Relaxed point defects in Ca2PtGa3 (Cm)

Each is one defect in a periodic cell, named by the atoms that it adds and removes. Nearby atoms may have rearranged, and its site needn't be the most stable one. Unless it was free, the lattice is the bulk crystal's, which may come from another functional.

One Ca vacancy (Ca15Ga24Pt8), relaxed in r2SCAN:
47
Lattice="10.5021 0 -0.037 -4.8036 8.7514 5.3855 21.0041 -17.5027 -0.074" pbc="T T T"
Ga 17.828 -13.139 -0.059
Ca 20.992 -8.751 -0.069
Ga 23.107 -10.926 -0.042
Ga 17.878 -8.751 0.004
Ga 12.605 -6.577 -0.005
Ga 7.326 -4.364 -0.022
Ga 7.376 0 0.032
Ga 29.246 -15.318 1.017
Ga 23.987 -13.142 1.015
Ga 18.781 -10.95 1.032
Ga 18.781 -6.553 1.032
Ga 13.514 -8.751 1.091
Ga 13.485 -4.361 1.052
Ga 8.241 -2.185 1.091
Ga 2.787 0 1.096
Ga 26.63 -13.173 2.064
Ga 21.421 -10.934 2.12
Ga 16.127 -4.33 2.101
Ga 10.88 -2.127 2.081
Ga 0.378 2.127 2.118
Ga 16.172 -8.751 2.233
Ga 10.919 -6.569 2.157
Ga 5.622 0 2.193
Pt 17.05 -10.993 3.003
Pt 17.05 -6.51 3.003
Pt 22.269 -8.751 3.116
Pt 11.776 -4.362 3.085
Pt 1.274 4.362 3.122
Ca 24.502 -10.902 3.207
Ca 19.156 -8.751 3.195
Ca 14 -6.601 3.244
Ca 8.709 -4.355 3.208
Pt 6.499 -2.173 3.15
Ca 13.928 -2.174 3.176
Ca 8.728 0 3.159
Pt 11.772 0 3.204
Ca 3.426 2.174 3.213
Pt 6.499 2.173 3.15
Ca 8.709 4.355 3.208
Ga 18.152 -6.608 5.279
Ca 21.389 -6.605 5.277
Ca 16.169 -4.33 5.293
Ca 10.926 -2.182 5.317
Ca 10.926 2.182 5.317
Ca 5.666 4.33 5.33
Ga 7.65 6.608 5.316
Ca 0.385 6.605 5.351

One Pt vacancy (Ca16Ga24Pt7), relaxed in r2SCAN:
47
Lattice="10.5021 0 -0.037 -4.8036 8.7514 5.3855 21.0041 -17.5027 -0.074" pbc="T T T"
Ga 23.114 -10.934 -0.065
Ca 20.984 -8.751 -0.064
Ga 23.096 -15.328 -0.003
Ga 17.869 -13.112 -0.011
Ca 15.746 -10.958 -0.015
Ga 12.612 -6.568 -0.029
Ca 15.746 -6.545 -0.015
Ga 7.367 -4.391 0.026
Ga 12.594 -2.175 0.034
Ca 0.008 0 0.001
Ga 7.347 0 0.028
Ga 17.873 -8.751 0.115
Ga 29.29 -15.315 1.023
Ga 3.159 0 0.957
Ga 24.017 -13.124 1.055
Ga 18.798 -10.943 1.078
Ga 13.519 -8.751 1.071
Ga 18.798 -6.559 1.078
Ga 13.515 -4.379 1.092
Ga 8.286 -2.187 1.097
Ga 26.641 -13.131 2.104
Ga 21.435 -10.957 2.109
Ga 16.122 -8.751 2.141
Ga 10.933 -6.546 2.146
Ga 16.139 -4.372 2.141
Ga 10.847 -2.249 2.131
Ga 5.618 0 2.183
Ga 0.345 2.249 2.168
Pt 17.014 -10.935 3.119
Pt 22.289 -8.751 3.083
Pt 17.014 -6.568 3.119
Pt 11.778 -4.352 3.145
Pt 6.498 -2.187 3.131
Pt 6.498 2.187 3.131
Ca 24.454 -10.937 3.171
Ca 19.217 -8.751 3.168
Ca 13.952 -6.565 3.208
Ca 19.202 -4.377 3.191
Ca 13.886 -2.109 3.172
Ca 8.666 0 3.214
Ca 3.384 2.109 3.209
Pt 1.276 4.352 3.182
Ca 8.7 4.377 3.228
Ca 21.467 -6.54 5.288
Ca 16.194 -4.346 5.266
Ca 5.692 4.346 5.302
Ca 0.463 6.54 5.362

One Ga vacancy (Ca16Ga23Pt8), relaxed in r2SCAN:
47
Lattice="10.5021 0 -0.037 -4.8036 8.7514 5.3855 21.0041 -17.5027 -0.074" pbc="T T T"
Ca 15.743 -10.914 -0.055
Ga 23.106 -10.916 -0.053
Ca 15.743 -6.589 -0.055
Ga 23.097 -15.264 -0.021
Ga 17.846 -13.106 -0.048
Ga 17.865 -8.751 0.005
Ga 12.604 -6.587 -0.016
Ga 7.344 -4.397 -0.011
Ga 12.595 -2.238 0.016
Ga 7.403 0 0.005
Ca 0.111 0 0.071
Ga 29.296 -15.308 1.021
Ga 24.008 -13.092 1.046
Ga 18.771 -10.933 1.057
Ga 13.501 -8.751 1.1
Ga 18.771 -6.57 1.057
Ga 13.506 -4.411 1.083
Ga 8.292 -2.194 1.095
Ga 26.631 -13.116 2.089
Ga 21.423 -10.931 2.12
Ga 16.129 -4.386 2.126
Ga 10.892 -2.199 2.137
Ga 16.215 -8.751 2.184
Ga 10.921 -6.572 2.157
Ga 5.785 0 2.165
Ga 0.39 2.199 2.174
Pt 17.052 -10.971 3.137
Pt 22.278 -8.751 3.114
Pt 17.052 -6.532 3.137
Pt 11.787 -4.37 3.113
Pt 6.516 -2.195 3.123
Ca 13.878 -2.049 3.063
Ca 3.375 2.049 3.1
Pt 6.516 2.195 3.123
Pt 1.285 4.37 3.15
Ca 24.492 -10.918 3.181
Ca 19.232 -8.751 3.226
Ca 13.99 -6.585 3.218
Ca 8.707 -4.368 3.226
Ca 8.733 0 3.235
Pt 11.614 0 3.249
Ca 8.707 4.368 3.226
Ca 21.461 -6.566 5.28
Ca 16.156 -4.311 5.301
Ca 16.174 0 5.294
Ca 5.654 4.311 5.338
Ca 0.457 6.566 5.354
